Relaxed structures: ZrSSe on WSeTe

In the stack, the two sheets are strained by up to about 3% to share a cell.

The stack (S7Se16Te9W9Zr7), relaxed in r2SCAN+rVV10:
48
Lattice="10.0737 0 0 -5.0369 8.7241 0 0 0 24.1453" pbc="T T F"
Se 0 1.938 6.977
Se 3.359 1.94 6.976
Se 6.716 1.939 6.977
Se -1.681 4.846 6.975
Se 1.68 4.845 6.975
Se 5.036 4.846 6.976
Se -3.359 7.756 6.976
Se 0.001 7.755 6.974
Se 3.359 7.754 6.977
W -0.001 0.001 8.615
W 3.36 0.002 8.611
W 6.719 0.001 8.612
W 1.679 2.905 8.614
W 5.038 2.909 8.615
W 8.393 2.907 8.613
W 0 5.814 8.608
W 3.357 5.814 8.614
W 6.712 5.818 8.611
Te -0.002 1.94 10.503
Te 3.362 1.938 10.502
Te 6.716 1.938 10.503
Te 1.674 4.843 10.496
Te 5.036 4.848 10.504
Te -1.683 4.851 10.491
Te -3.354 7.759 10.497
Te 0.004 7.752 10.488
Te 3.358 7.751 10.502
Se 8.225 0.587 14.163
Se 1.748 1.832 14.164
Se 5.346 3.078 14.162
Se -1.124 4.32 14.172
Se 2.473 5.575 14.169
Se 6.064 6.812 14.167
Se -0.415 8.066 14.177
Zr 0.309 0.17 15.759
Zr 3.908 1.418 15.762
Zr 7.505 2.662 15.759
Zr 1.029 3.908 15.761
Zr 4.628 5.155 15.764
Zr -1.85 6.404 15.762
Zr 1.751 7.647 15.762
S 6.067 1.004 17.113
S -0.41 2.245 17.112
S 3.189 3.491 17.113
S 6.785 4.742 17.112
S 0.311 5.986 17.11
S 3.907 7.233 17.114
S -2.57 8.478 17.112
